Relaxed crystal structures

AgNdS2 (P21/c), relaxed in PBE:
{"group": "P2_1/c", "cell": {"a": 6.967, "b": 7.217, "c": 7.207, "beta": 101.66}, "sites": [["Nd", "4e", 0.2978, 0.0551, 0.2023], ["Ag", "4e", 0.1792, 0.5833, 0.1395], ["S", "4e", 0.073, 0.3427, 0.3344], ["S", "4e", 0.5702, 0.2626, 0.0085]]}

Nd2MgTe4 (Fd-3m), relaxed in PBE:
{"group": "Fd-3m", "origin": 2, "cell": {"a": 12.85}, "sites": [["Mg", "8a", 0.125, 0.125, 0.125], ["Nd", "16d", 0.5, 0.5, 0.5], ["Te", "32e", 0.2525, 0.2525, 0.2525]]}

NdTeI (R-3m), relaxed in PBE:
{"group": "R-3m", "cell": {"a": 5.057, "c": 36.167}, "sites": [["Nd", "6c", 0, 0, 0.3934], ["Te", "6c", 0, 0, 0.3026], ["I", "6c", 0, 0, 0.1108]]}
